Relaxed crystal structures

Mg15PbC8 (F-43m), relaxed in r2SCANh:
{"group": "F-43m", "cell": {"a": 11.012}, "sites": [["Mg", "4a", 0, 0, 0], ["Mg", "4b", 0.5, 0.5, 0.5], ["Mg", "4c", 0.25, 0.25, 0.25], ["Mg", "24f", 0.2481, 0, 0], ["Mg", "24g", 0.0056, 0.25, 0.25], ["Pb", "4d", 0.75, 0.75, 0.75], ["C", "16e", 0.3746, 0.3746, 0.3746], ["C", "16e", 0.8827, 0.8827, 0.8827]]}

Mg15HgC8 (F-43m), relaxed in r2SCANh:
{"group": "F-43m", "cell": {"a": 10.883}, "sites": [["Mg", "4a", 0, 0, 0], ["Mg", "4b", 0.5, 0.5, 0.5], ["Mg", "4c", 0.25, 0.25, 0.25], ["Mg", "24f", 0.2505, 0, 0], ["Mg", "24g", 0.5005, 0.25, 0.25], ["Hg", "4d", 0.75, 0.75, 0.75], ["C", "16e", 0.1247, 0.1247, 0.1247], ["C", "16e", 0.619, 0.619, 0.619]]}

BaMg15C8 (F-43m), relaxed in r2SCANh:
{"group": "F-43m", "cell": {"a": 11.143}, "sites": [["Ba", "4a", 0, 0, 0], ["Mg", "4b", 0.5, 0.5, 0.5], ["Mg", "4c", 0.25, 0.25, 0.25], ["Mg", "4d", 0.75, 0.75, 0.75], ["Mg", "24f", 0.261, 0, 0], ["Mg", "24g", 0.0071, 0.25, 0.25], ["C", "16e", 0.1347, 0.1347, 0.1347], ["C", "16e", 0.6237, 0.6237, 0.6237]]}

Mg16GeC7 (Fm-3m), relaxed in r2SCANh:
{"group": "Fm-3m", "cell": {"a": 11.084}, "sites": [["Mg", "32f", 0.1317, 0.1317, 0.1317], ["Mg", "32f", 0.3767, 0.3767, 0.3767], ["Ge", "4a", 0, 0, 0], ["C", "4b", 0.5, 0.5, 0.5], ["C", "24d", 0, 0.25, 0.25]]}

Mg16SiC7 (Fm-3m), relaxed in r2SCANh:
{"group": "Fm-3m", "cell": {"a": 11.079}, "sites": [["Mg", "32f", 0.1315, 0.1315, 0.1315], ["Mg", "32f", 0.3767, 0.3767, 0.3767], ["Si", "4a", 0, 0, 0], ["C", "4b", 0.5, 0.5, 0.5], ["C", "24d", 0, 0.25, 0.25]]}

SrMg15C8 (F-43m), relaxed in r2SCANh:
{"group": "F-43m", "cell": {"a": 11.044}, "sites": [["Sr", "4a", 0, 0, 0], ["Mg", "4b", 0.5, 0.5, 0.5], ["Mg", "4c", 0.25, 0.25, 0.25], ["Mg", "4d", 0.75, 0.75, 0.75], ["Mg", "24f", 0.2584, 0, 0], ["Mg", "24g", 0.0048, 0.25, 0.25], ["C", "16e", 0.1317, 0.1317, 0.1317], ["C", "16e", 0.6241, 0.6241, 0.6241]]}

CaMg15C8 (F-43m), relaxed in r2SCANh:
{"group": "F-43m", "cell": {"a": 10.949}, "sites": [["Ca", "4a", 0, 0, 0], ["Mg", "4b", 0.5, 0.5, 0.5], ["Mg", "4c", 0.25, 0.25, 0.25], ["Mg", "4d", 0.75, 0.75, 0.75], ["Mg", "24f", 0.2551, 0, 0], ["Mg", "24g", 0.0027, 0.25, 0.25], ["C", "16e", 0.1287, 0.1287, 0.1287], ["C", "16e", 0.6245, 0.6245, 0.6245]]}

Mg15ZnC8 (F-43m), relaxed in r2SCANh:
{"group": "F-43m", "cell": {"a": 10.783}, "sites": [["Mg", "4a", 0, 0, 0], ["Mg", "4b", 0.5, 0.5, 0.5], ["Mg", "4c", 0.25, 0.25, 0.25], ["Mg", "24f", 0.2488, 0, 0], ["Mg", "24g", 0.5035, 0.25, 0.25], ["Zn", "4d", 0.75, 0.75, 0.75], ["C", "16e", 0.1246, 0.1246, 0.1246], ["C", "16e", 0.6246, 0.6246, 0.6246]]}

Mg15CdC8 (F-43m), relaxed in r2SCANh:
{"group": "F-43m", "cell": {"a": 10.869}, "sites": [["Mg", "4a", 0, 0, 0], ["Mg", "4b", 0.5, 0.5, 0.5], ["Mg", "4c", 0.25, 0.25, 0.25], ["Mg", "24f", 0.2493, 0, 0], ["Mg", "24g", 0.0003, 0.25, 0.25], ["Cd", "4d", 0.75, 0.75, 0.75], ["C", "16e", 0.3751, 0.3751, 0.3751], ["C", "16e", 0.8792, 0.8792, 0.8792]]}
